Relaxed surfaces of Er2CoGe6 (Cmce)

Miller indices refer to the conventional cell with roughly a = 7.9 Å, b = 7.8 Å, c = 21.2 Å. A slab's termination, or an adsorbate's site, needn't be the most stable one. Unless it was free, the lattice is the bulk crystal's, which may come from another functional.

A (114) slab (20 Co, 40 Er and 120 Ge atoms), relaxed in r2SCAN+rVV10 with the first 52 atoms held:
180
Lattice="5.5519 0 0 0.2424 30.8003 0 0 0 37.0952" pbc="T T F"
Er 0.602 9.521 15.795
Ge 0.669 21.121 15.817
Er 4.707 4.048 16.101
Ge 4.883 23.249 16.079
Co 3.431 17.618 16.202
Ge 1.935 15.776 16.426
Ge 4.899 15.776 16.428
Ge 2.093 12.055 16.562
Ge 4.681 12.056 16.562
Ge 1.955 4.695 16.803
Er 2.083 23.925 16.752
Ge 0.57 6.787 16.959
Er 0.659 18.441 17.069
Co 4.685 1.216 17.166
Ge 0.844 30.18 17.398
Ge 3.428 30.177 17.387
Ge 3.59 26.446 17.519
Ge 0.621 26.457 17.522
Er 3.344 7.517 17.721
Ge 3.437 19.173 17.829
Ge 2.054 21.194 17.914
Er 1.905 2.05 18.022
Ge 1.901 13.921 18.224
Ge 4.87 13.91 18.22
Ge 4.647 10.187 18.345
Ge 2.064 10.19 18.356
Co 0.564 8.351 18.577
Er 4.832 21.926 18.673
Ge 4.679 2.779 18.784
Ge 3.294 4.872 18.94
Er 3.409 16.442 18.99
Ge 0.81 28.31 19.181
Ge 3.398 28.312 19.181
Ge 0.592 24.591 19.315
Ge 3.556 24.59 19.316
Co 2.06 22.749 19.541
Er 0.542 5.518 19.642
Ge 0.609 17.118 19.664
Er 4.647 0.046 19.948
Ge 4.822 19.246 19.926
Co 3.37 13.615 20.049
Ge 1.875 11.774 20.273
Ge 4.839 11.774 20.275
Ge 2.032 8.052 20.409
Ge 4.62 8.054 20.409
Ge 1.895 0.692 20.65
Er 2.022 19.922 20.599
Ge 0.51 2.785 20.806
Er 0.599 14.438 20.917
Co 4.867 28.013 21.013
Ge 0.784 26.177 21.245
Ge 3.367 26.174 21.234
Ge 0.678 9.154 7.767
Ge 2.883 10.413 7.761
Er 5.035 12.105 8.573
Ge 2.256 12.909 9.094
Ge 0.597 14.804 9.154
Co 4.575 9.409 9.418
Ge 0.676 7.664 9.874
Ge 3.146 7.717 9.887
Er 3.489 15.582 9.998
Ge 4.855 21.058 10.415
Ge 2.22 21.892 10.453
Er 1.999 10.333 10.559
Ge 4.819 18.29 10.658
Co 0.677 16.415 10.8
Ge 2.21 18.147 10.837
Ge 0.584 5.421 11.223
Ge 4.784 10.908 11.155
Er 4.983 29.874 11.203
Ge 3.465 13.002 11.33
Er 3.595 24.457 11.438
Ge 3.106 5.87 11.621
Ge 0.463 1.641 11.747
Ge 3.41 1.591 11.79
Ge 0.837 25.173 11.796
Er 0.7 13.573 11.935
Co 2.153 30.637 11.928
Ge 4.868 27.108 11.999
Er 4.816 8.204 12.383
Co 3.494 21.612 12.373
Ge 1.978 19.849 12.598
Ge 2.184 16.1 12.671
Ge 4.764 16.086 12.667
Ge 4.994 19.829 12.749
Ge 2.05 8.673 12.937
Er 2.12 27.886 12.871
Co 4.714 5.232 13.154
Ge 0.664 10.842 13.167
Er 0.707 22.489 13.184
Ge 0.641 3.423 13.492
Ge 3.217 3.427 13.468
Ge 0.674 30.414 13.737
Ge 3.648 30.393 13.719
Er 3.423 11.53 13.877
Ge 3.507 23.175 14.01
Ge 2.082 25.161 14.04
Er 1.9 6.102 14.238
Ge 1.981 17.924 14.39
Ge 4.938 17.863 14.395
Ge 2.147 14.202 14.516
Ge 4.727 14.215 14.491
Co 0.633 12.411 14.768
Er 4.89 25.923 14.764
Ge 4.691 6.734 14.921
Ge 3.379 8.868 15.126
Er 3.456 20.475 15.211
Ge 0.628 1.53 15.325
Ge 3.215 1.53 15.322
Ge 3.602 28.543 15.507
Ge 0.654 28.551 15.505
Co 2.114 26.717 15.683
Ge 3.529 22.445 21.39
Ge 0.567 22.459 21.392
Er 3.283 3.493 21.53
Ge 3.37 15.179 21.676
Ge 2.013 17.231 21.78
Er 2.079 28.842 21.87
Ge 1.833 9.908 22.076
Ge 4.799 9.899 22.078
Ge 2.004 6.156 22.192
Ge 4.579 6.171 22.183
Co 0.499 4.341 22.428
Er 4.827 17.872 22.456
Ge 4.828 29.575 22.634
Ge 3.265 0.893 22.782
Er 3.332 12.44 22.836
Ge 0.753 24.312 23.075
Ge 3.326 24.327 23.062
Ge 0.551 20.544 23.199
Ge 3.529 20.527 23.213
Er 0.514 1.478 23.413
Ge 0.571 13.023 23.458
Co 2.026 18.732 23.547
Ge 4.697 15.282 23.784
Er 4.815 26.862 23.817
Co 3.304 9.549 23.895
Ge 4.759 7.738 24.124
Ge 1.792 7.754 24.084
Ge 1.955 4.014 24.237
Ge 4.545 4.095 24.214
Er 1.89 15.789 24.372
Ge 2.058 27.517 24.498
Ge 0.72 29.601 24.629
Er 0.534 10.401 24.784
Ge 3.323 22.322 24.905
Co 4.808 24.086 24.938
Ge 0.706 22.282 24.989
Ge 3.641 18.094 25.067
Er 3.502 30.241 25.332
Ge 0.584 18.546 25.441
Ge 3.347 11.107 25.507
Ge 1.933 13.09 25.582
Er 2.059 24.896 25.746
Ge 4.526 2.094 25.829
Ge 1.751 5.882 25.932
Ge 4.719 5.879 25.937
Ge 1.976 2.05 26.022
Er 4.763 13.686 26.134
Co 0.503 0.274 26.384
Ge 4.964 25.674 26.585
Er 3.235 8.412 26.686
Ge 3.351 27.581 26.68
Ge 3.62 16.267 26.798
Ge 0.513 16.395 26.966
Er 0.59 28.314 27.189
Co 2.136 14.631 27.271
Ge 0.435 9.074 27.422
Ge 1.693 3.816 27.706
Ge 4.507 11.12 27.717
Co 3.259 5.493 27.777
Ge 4.629 3.573 27.933
Ge 4.481 0.793 28.076
Ge 2.298 30.506 28.092
Er 1.715 11.775 28.235
Er 0.408 6.363 28.585
Ge 3.77 13.657 28.912
Ge 0.51 14.727 28.945
Ge 3.196 7.154 29.342
Ge 1.885 9.136 29.507

A (223) slab (16 Co, 32 Er and 96 Ge atoms), relaxed in r2SCAN+rVV10 with the first 72 atoms held:
144
Lattice="5.5519 0 0 0.1818 45.8203 0 0 0 28.2092" pbc="T T F"
Ge 2.124 21.967 12.275
Ge 4.708 21.96 12.266
Ge 0.592 33.422 12.272
Ge 3.556 33.422 12.273
Ge 0.5 10.444 12.447
Ge 3.469 10.433 12.449
Ge 0.631 18.292 12.436
Co 3.431 25.787 12.373
Ge 2.054 29.751 12.426
Co 4.867 37.241 12.376
Ge 2.214 44.808 12.449
Ge 4.802 44.809 12.449
Ge 4.761 6.927 12.484
Ge 3.476 41.304 12.451
Er 3.348 3.989 12.812
Er 1.962 7.823 12.811
Er 4.768 15.446 12.806
Er 3.405 19.274 12.821
Er 0.659 26.898 12.815
Er 4.832 30.734 12.808
Er 2.087 38.358 12.803
Er 0.723 42.186 12.817
Ge 0.548 4.885 13.14
Ge 1.841 1.379 13.174
Ge 4.809 1.367 13.176
Ge 0.689 12.823 13.175
Ge 3.277 12.824 13.174
Ge 2.016 16.328 13.172
Co 0.625 20.391 13.248
Ge 3.437 27.881 13.197
Co 2.06 31.845 13.25
Ge 4.861 39.34 13.188
Ge 3.367 35.665 13.349
Ge 1.935 24.21 13.35
Ge 4.899 24.21 13.352
Ge 0.784 35.672 13.358
Ge 0.471 9.503 14.858
Ge 3.435 9.503 14.859
Ge 2.185 43.868 14.86
Ge 4.768 43.861 14.852
Co 3.31 1.868 14.959
Ge 1.933 5.832 15.012
Co 4.745 13.322 14.962
Ge 3.354 17.385 15.037
Ge 2.093 20.889 15.035
Ge 4.681 20.89 15.035
Ge 0.561 32.346 15.033
Ge 3.529 32.334 15.035
Ge 0.691 40.194 15.021
Ge 4.822 28.828 15.069
Er 0.538 2.979 15.401
Er 4.711 6.815 15.394
Er 1.965 14.439 15.389
Er 0.602 18.267 15.403
Er 3.409 25.89 15.398
Er 2.022 29.724 15.397
Er 4.829 37.347 15.392
Er 3.465 41.176 15.406
Ge 0.609 26.786 15.726
Ge 3.316 3.962 15.783
Co 1.939 7.926 15.836
Ge 4.739 15.42 15.774
Ge 1.901 23.28 15.76
Ge 4.87 23.268 15.762
Ge 0.75 34.724 15.761
Ge 3.338 34.725 15.76
Ge 2.076 38.229 15.758
Co 0.685 42.292 15.834
Ge 1.814 0.29 15.936
Ge 4.778 0.291 15.937
Ge 3.246 11.746 15.935
Ge 0.663 11.753 15.944
Ge 1.524 3.959 7.814
Er 3.618 5.789 7.811
Ge 0.802 6.711 7.845
Ge 4.785 2.773 8.223
Co 3.312 3.894 9.727
Ge 2.039 7.803 9.663
Ge 4.675 0.062 9.759
Ge 3.336 19.373 9.824
Ge 2.135 22.78 9.799
Ge 0.581 42.1 9.795
Ge 2.06 0.015 9.905
Ge 3.504 11.442 9.935
Ge 4.737 22.845 9.861
Ge 0.56 11.453 9.959
Er 4.833 8.753 10.178
Co 4.819 15.379 10.249
Er 0.567 5.021 10.329
Er 2.107 16.597 10.31
Ge 4.876 17.59 10.323
Er 0.623 20.304 10.28
Er 3.49 43.173 10.259
Er 3.511 27.871 10.385
Er 4.932 39.454 10.351
Ge 4.88 25.282 10.516
Ge 3.552 36.773 10.507
Ge 2.165 40.324 10.522
Ge 0.677 28.909 10.598
Co 0.726 44.242 10.621
Ge 1.834 2.349 10.658
Ge 3.335 5.969 10.666
Co 2.028 9.854 10.656
Ge 0.785 13.809 10.729
Ge 3.298 13.783 10.724
Ge 0.655 36.01 10.734
Ge 4.822 2.363 10.797
Ge 1.871 25.073 10.771
Ge 3.499 8.64 17.438
Ge 0.548 31.349 17.413
Ge 2.072 19.93 17.485
Ge 4.585 19.904 17.48
Ge 2.035 27.744 17.543
Ge 4.897 43.524 17.476
Ge 4.693 4.804 17.611
Co 3.343 23.859 17.554
Ge 3.536 31.364 17.552
Co 4.826 35.291 17.588
Ge 0.491 8.431 17.693
Ge 3.387 39.209 17.687
Ge 2 42.76 17.702
Er 1.859 5.842 17.824
Er 4.747 13.409 17.929
Ge 0.494 16.122 17.886
Er 3.263 17.116 17.899
Er 4.803 28.692 17.88
Er 2.062 36.36 17.95
Er 0.62 40.079 17.858
Co 0.551 18.334 17.961
Er 0.537 24.96 18.032
Ge 0.633 10.868 18.348
Ge 1.866 22.271 18.274
Ge 4.81 22.26 18.25
Ge 3.31 33.698 18.304
Ge 3.236 10.933 18.41
Ge 2.034 14.34 18.385
Ge 4.971 37.433 18.414
Ge 3.331 25.91 18.547
Co 2.058 29.819 18.482
Ge 0.696 33.651 18.45
Ge 0.585 30.94 19.986
Ge 4.569 27.002 20.364
Er 1.753 27.924 20.398
Ge 3.846 29.754 20.395

A (111) slab (8 Co, 16 Er and 48 Ge atoms), relaxed in r2SCAN+rVV10:
72
Lattice="5.5519 0 0 0.0606 22.0533 0 0 0 25.5756" pbc="T T F"
Er 3.44 6.949 7.816
Ge 0.606 7.948 7.811
Ge 2.052 1.889 7.906
Ge 4.64 1.947 7.961
Ge 4.784 4.432 8.282
Ge 3.312 20.617 8.285
Ge 1.786 4.287 8.552
Er 0.598 21.576 8.647
Ge 4.863 18.898 8.95
Co 4.839 16.686 9.083
Er 2.098 17.907 9.057
Ge 3.514 12.71 9.233
Ge 0.586 12.728 9.325
Ge 2.065 9.094 9.375
Er 4.862 10.027 9.746
Ge 3.32 15.141 9.7
Ge 0.802 15.165 9.717
Co 3.317 5.188 10.078
Co 2.067 11.217 10.151
Er 0.573 6.335 10.334
Ge 2.023 1.391 10.476
Ge 4.601 1.366 10.468
Ge 3.31 7.36 10.671
Ge 0.587 19.837 10.999
Ge 4.8 3.756 11.132
Ge 1.823 3.756 11.232
Er 3.38 20.831 11.274
Er 4.793 17.069 11.592
Co 0.591 22.009 11.652
Ge 3.553 11.94 11.836
Ge 0.545 11.922 11.883
Ge 2.012 17.971 11.927
Ge 0.742 14.411 12.238
Ge 3.298 14.424 12.221
Ge 4.797 8.529 12.32
Er 1.998 9.4 12.479
Er 3.311 5.666 13.096
Ge 4.567 0.655 13.338
Ge 0.513 6.537 13.255
Ge 2.011 0.642 13.354
Ge 3.358 19.148 13.649
Ge 1.757 3.126 13.74
Ge 4.764 3.143 13.693
Co 4.779 15.11 13.924
Er 0.577 20.05 13.984
Ge 3.487 11.31 14.343
Er 1.991 16.288 14.301
Ge 0.51 11.309 14.443
Ge 4.783 17.282 14.576
Ge 2 7.705 14.904
Ge 0.708 13.7 15.107
Ge 3.286 13.674 15.1
Er 4.737 8.731 15.242
Co 3.243 3.849 15.425
Co 1.992 9.877 15.498
Er 0.448 5.039 15.829
Ge 2.05 21.978 15.876
Ge 4.568 21.954 15.859
Ge 3.245 5.972 16.201
Ge 4.724 2.338 16.25
Ge 1.795 2.355 16.343
Er 3.272 19.212 16.519
Co 0.531 20.433 16.493
Ge 0.507 18.221 16.625
Er 4.772 15.543 16.929
Ge 3.523 10.778 17.024
Ge 0.526 10.634 17.294
Ge 2.058 16.502 17.291
Ge 0.67 13.119 17.615
Ge 3.257 13.176 17.67
Ge 4.703 7.117 17.764
Er 1.869 8.117 17.76

A (113) slab (12 Co, 24 Er and 72 Ge atoms), relaxed in r2SCAN+rVV10:
108
Lattice="5.5519 0 0 0.1818 27.0724 0 0 0 28.6128" pbc="T T F"
Ge 2.07 4.379 7.661
Ge 3.221 11.775 7.835
Ge 0.78 10.712 8.01
Er 4.843 5.155 8.357
Er 4.871 14.157 8.394
Ge 0.618 8.006 8.623
Ge 0.492 16.859 8.618
Ge 2.106 14.952 8.781
Ge 3.554 7.805 8.857
Ge 1.794 24.995 8.943
Co 1.985 6.138 9.042
Ge 4.915 24.486 9.069
Er 3.401 17.749 9.349
Er 3.448 0 9.499
Co 4.751 11.495 9.605
Ge 4.785 2.649 9.833
Ge 2.141 20.436 9.791
Ge 4.732 20.423 9.765
Ge 0.684 0.599 9.878
Co 0.663 18.668 10.025
Ge 3.278 9.813 10.253
Er 2.009 3.4 10.501
Ge 0.727 9.81 10.463
Er 1.982 12.499 10.506
Co 3.41 24.248 10.767
Ge 0.531 6.047 10.928
Ge 3.499 6.057 10.929
Ge 3.417 15.311 10.927
Ge 4.762 13.23 11.096
Ge 1.93 22.486 11.198
Ge 4.934 22.49 11.16
Er 0.659 16.073 11.517
Er 0.726 25.217 11.7
Ge 2.139 18.7 11.918
Ge 4.71 18.71 11.899
Ge 1.933 0.89 12.073
Ge 3.511 25.976 12.249
Ge 3.302 8.141 12.328
Ge 0.71 8.073 12.361
Er 4.744 1.707 12.638
Er 4.744 10.773 12.757
Ge 0.502 4.434 12.987
Ge 3.467 4.422 13.009
Ge 0.661 13.544 13.055
Ge 1.99 11.427 13.25
Ge 1.927 20.821 13.274
Ge 4.903 20.799 13.288
Co 1.968 2.671 13.462
Er 3.406 14.359 13.7
Er 3.433 23.412 13.707
Ge 2.109 17.081 14
Ge 4.698 17.101 13.97
Co 4.763 8.087 14.166
Ge 0.642 24.122 14.322
Ge 4.91 26.357 14.291
Co 0.607 15.319 14.447
Ge 0.672 6.306 14.642
Ge 3.261 6.325 14.613
Er 1.964 9.047 14.912
Er 2.119 27.067 14.906
Co 3.402 20.735 15.151
Ge 0.467 2.607 15.325
Ge 3.443 2.585 15.338
Ge 3.38 11.98 15.363
Ge 4.709 9.863 15.558
Ge 1.903 18.985 15.603
Ge 4.868 18.973 15.626
Er 0.626 12.634 15.855
Er 0.626 21.699 15.975
Ge 2.068 15.266 16.284
Ge 4.66 15.333 16.252
Ge 2.041 24.503 16.364
Ge 3.437 22.516 16.539
Ge 0.66 4.697 16.713
Ge 3.231 4.706 16.695
Er 4.826 25.262 16.913
Er 4.711 7.333 17.096
Ge 3.44 0.921 17.415
Ge 0.436 0.917 17.453
Ge 0.609 10.177 17.517
Ge 1.953 8.096 17.686
Ge 1.871 17.35 17.684
Ge 4.839 17.36 17.685
Co 2.142 26.232 17.846
Er 3.388 10.908 18.107
Ge 4.643 13.597 18.15
Er 3.361 20.007 18.112
Ge 2.092 13.593 18.36
Co 4.707 4.738 18.587
Ge 4.686 22.808 18.735
Ge 0.638 2.984 18.848
Ge 3.23 2.971 18.822
Ge 0.585 20.758 18.78
Co 0.619 11.912 19.008
Er 1.922 23.406 19.114
Er 1.969 5.658 19.264
Ge 0.637 25.994 19.543
Co 3.385 17.269 19.571
Ge 3.758 25.484 19.67
Ge 3.264 8.454 19.832
Ge 1.816 15.601 19.756
Ge 4.878 6.547 19.994
Ge 4.752 15.401 19.99
Er 0.499 9.25 20.218
Er 0.527 18.252 20.256
Ge 4.59 12.694 20.602
Ge 2.149 11.632 20.778
Ge 3.3 19.027 20.952

A (101) slab (12 Co, 24 Er and 72 Ge atoms), relaxed in r2SCAN+rVV10:
108
Lattice="7.8087 0 0 0 22.7563 0 0 0 25.5251" pbc="T T F"
Ge 2.668 4.292 7.773
Ge 7.069 4.332 7.764
Ge 0.74 15.71 7.764
Ge 5.141 15.67 7.773
Er 0.939 11.102 8.053
Er 4.903 11.062 8.081
Er 2.905 22.44 8.081
Er 6.869 22.481 8.053
Co 0.972 5.776 8.235
Ge 0.961 8.069 8.217
Co 6.836 17.154 8.235
Ge 6.847 19.447 8.217
Ge 0.986 1.982 8.312
Ge 6.823 13.361 8.312
Ge 4.849 8.015 8.515
Ge 2.96 19.393 8.515
Ge 4.874 1.671 8.774
Ge 2.935 13.049 8.774
Ge 4.871 4.095 9.296
Ge 6.841 9.251 9.339
Ge 2.904 9.377 9.322
Ge 2.938 15.473 9.296
Ge 0.967 20.629 9.339
Ge 4.905 20.755 9.322
Ge 0.97 4.028 9.807
Ge 6.839 15.407 9.807
Co 0.962 0.065 10.01
Co 6.847 11.443 10.01
Er 2.953 6.342 10.112
Er 4.856 17.721 10.112
Er 6.8 6.317 10.152
Er 1.009 17.695 10.152
Ge 3.037 1.133 10.527
Ge 6.7 1.132 10.531
Ge 1.109 12.51 10.531
Ge 4.771 12.511 10.527
Ge 2.823 3.435 11.421
Ge 6.93 3.423 11.421
Ge 0.879 14.801 11.421
Ge 4.985 14.813 11.421
Er 4.869 9.602 11.537
Er 2.939 20.98 11.537
Er 0.978 9.608 11.553
Er 6.83 20.986 11.553
Co 4.876 4.475 11.713
Co 2.933 15.853 11.713
Ge 4.873 0.454 12.21
Ge 2.936 11.832 12.21
Ge 0.973 0.385 12.392
Ge 0.951 6.495 12.429
Ge 4.887 6.614 12.421
Ge 6.836 11.763 12.392
Ge 6.858 17.873 12.429
Ge 2.921 17.993 12.421
Ge 0.973 2.777 13.133
Ge 2.921 7.926 13.104
Ge 6.858 8.045 13.096
Ge 6.836 14.156 13.133
Ge 4.887 19.304 13.104
Ge 0.951 19.424 13.096
Ge 4.873 2.708 13.315
Ge 2.936 14.086 13.315
Co 2.933 10.065 13.812
Co 4.876 21.443 13.812
Er 2.939 4.939 13.988
Er 6.83 4.933 13.972
Er 0.978 16.311 13.972
Er 4.869 16.317 13.988
Ge 0.879 11.118 14.104
Ge 4.985 11.106 14.104
Ge 2.823 22.484 14.104
Ge 6.93 22.496 14.104
Ge 3.037 2.03 14.998
Ge 6.7 2.031 14.994
Ge 1.109 13.409 14.994
Ge 4.771 13.408 14.998
Er 1.009 8.223 15.373
Er 4.856 8.198 15.413
Er 2.953 19.576 15.413
Er 6.8 19.601 15.373
Co 0.962 3.098 15.515
Co 6.847 14.476 15.515
Ge 6.839 10.512 15.719
Ge 0.97 21.89 15.719
Ge 4.905 5.164 16.203
Ge 0.967 5.289 16.186
Ge 2.938 10.445 16.229
Ge 2.904 16.542 16.203
Ge 6.841 16.668 16.186
Ge 4.871 21.823 16.229
Ge 4.874 1.492 16.751
Ge 2.935 12.87 16.751
Ge 2.96 6.526 17.01
Ge 4.849 17.904 17.01
Ge 0.986 1.18 17.213
Ge 6.823 12.558 17.213
Ge 6.847 6.472 17.308
Co 6.836 8.765 17.29
Ge 0.961 17.85 17.308
Co 0.972 20.143 17.29
Er 2.905 3.478 17.445
Er 4.903 14.856 17.445
Er 6.869 3.438 17.473
Er 0.939 14.816 17.473
Ge 0.74 10.208 17.761
Ge 5.141 10.249 17.753
Ge 2.668 21.627 17.753
Ge 7.069 21.586 17.761

A (102) slab (16 Co, 32 Er and 96 Ge atoms), relaxed in r2SCAN+rVV10:
144
Lattice="7.8087 0 0 0 26.5483 0 0 0 27.6005" pbc="T T F"
Co 6.817 8.634 7.969
Co 4.896 21.908 7.969
Ge 1.096 9.553 8.215
Ge 4.729 9.557 8.217
Ge 2.942 11.696 8.151
Ge 2.809 22.827 8.215
Ge 6.984 22.831 8.217
Ge 0.962 24.97 8.151
Ge 0.974 3.472 8.302
Ge 4.909 3.495 8.278
Ge 2.93 16.746 8.302
Ge 6.804 16.769 8.278
Er 0.87 6.657 8.669
Er 4.973 6.667 8.667
Ge 6.83 12.962 8.714
Er 3.035 19.931 8.669
Er 6.74 19.941 8.667
Ge 4.883 26.236 8.714
Ge 2.95 4.525 9.377
Ge 0.954 17.799 9.377
Er 2.827 1.462 9.494
Er 6.919 1.509 9.488
Ge 6.839 4.58 9.463
Er 1.077 14.736 9.494
Er 4.794 14.783 9.488
Ge 4.874 17.854 9.463
Ge 2.916 8.545 9.761
Ge 0.772 11.571 9.829
Ge 5.071 11.601 9.832
Ge 0.989 21.819 9.761
Ge 3.132 24.845 9.829
Ge 6.642 24.875 9.832
Ge 6.824 8.316 10.195
Ge 4.889 21.591 10.195
Co 2.908 12.365 10.388
Co 0.996 25.639 10.388
Co 2.908 6.345 10.745
Co 0.997 19.619 10.745
Ge 6.828 10.416 11.406
Ge 4.885 23.691 11.406
Ge 4.867 0.726 11.48
Ge 2.908 10.293 11.548
Ge 6.846 14 11.48
Ge 0.996 23.567 11.548
Er 0.965 4.128 11.61
Er 4.874 4.151 11.606
Ge 0.862 7.199 11.562
Ge 4.967 7.194 11.555
Er 2.94 17.402 11.61
Er 6.839 17.425 11.606
Ge 3.042 20.473 11.562
Ge 6.746 20.468 11.555
Ge 0.984 0.956 11.692
Ge 2.92 14.23 11.692
Ge 6.769 2.078 12.553
Ge 2.991 2.171 12.58
Ge 0.914 15.445 12.58
Ge 4.944 15.353 12.553
Er 0.968 12.242 12.818
Er 4.862 12.23 12.766
Er 2.936 25.517 12.818
Er 6.851 25.504 12.766
Ge 6.818 6.079 12.946
Ge 4.895 19.354 12.946
Ge 1.109 9.221 13.043
Ge 4.72 9.202 13.031
Ge 2.796 22.495 13.043
Ge 6.993 22.476 13.031
Ge 2.913 5.937 13.11
Ge 0.991 19.211 13.11
Co 6.811 10.087 13.711
Co 4.902 23.361 13.711
Co 6.811 3.914 13.89
Co 4.902 17.188 13.89
Ge 2.913 8.064 14.49
Ge 0.991 21.338 14.49
Ge 1.109 4.78 14.558
Ge 4.72 4.799 14.569
Ge 2.796 18.054 14.558
Ge 6.993 18.073 14.569
Ge 6.818 7.921 14.655
Ge 4.895 21.195 14.655
Er 0.968 1.758 14.782
Er 4.862 1.771 14.835
Er 2.936 15.032 14.782
Er 6.851 15.045 14.835
Ge 2.991 11.83 15.021
Ge 6.769 11.922 15.048
Ge 0.914 25.104 15.021
Ge 4.944 25.196 15.048
Ge 0.984 13.044 15.908
Ge 2.92 26.319 15.908
Ge 0.862 6.802 16.038
Ge 4.967 6.806 16.046
Er 4.874 9.85 15.995
Er 0.965 9.873 15.99
Ge 3.042 20.076 16.038
Ge 6.746 20.08 16.046
Er 2.94 23.147 15.99
Er 6.839 23.124 15.995
Ge 6.846 0.001 16.12
Ge 2.908 3.707 16.053
Ge 4.867 13.275 16.12
Ge 0.996 16.981 16.053
Ge 6.828 3.584 16.195
Ge 4.885 16.858 16.195
Co 2.908 7.656 16.856
Co 0.997 20.93 16.856
Co 2.908 1.635 17.213
Co 0.996 14.909 17.213
Ge 6.824 5.684 17.406
Ge 4.889 18.958 17.406
Ge 0.772 2.43 17.772
Ge 5.071 2.4 17.769
Ge 2.916 5.455 17.84
Ge 3.132 15.704 17.772
Ge 6.642 15.674 17.769
Ge 0.989 18.73 17.84
Ge 6.839 9.421 18.138
Er 2.827 12.539 18.106
Er 6.919 12.492 18.113
Ge 4.874 22.695 18.138
Er 1.077 25.813 18.106
Er 4.794 25.766 18.113
Ge 2.95 9.476 18.223
Ge 0.954 22.75 18.223
Ge 6.83 1.038 18.886
Er 0.87 7.343 18.931
Er 4.973 7.333 18.934
Ge 4.883 14.313 18.886
Er 3.035 20.618 18.931
Er 6.74 20.607 18.934
Ge 0.974 10.528 19.298
Ge 4.909 10.505 19.322
Ge 2.93 23.803 19.298
Ge 6.804 23.78 19.322
Ge 2.942 2.305 19.449
Ge 1.096 4.447 19.385
Ge 4.729 4.443 19.383
Ge 0.962 15.579 19.449
Ge 2.809 17.721 19.385
Ge 6.984 17.717 19.383
Co 6.817 5.366 19.632
Co 4.896 18.64 19.632
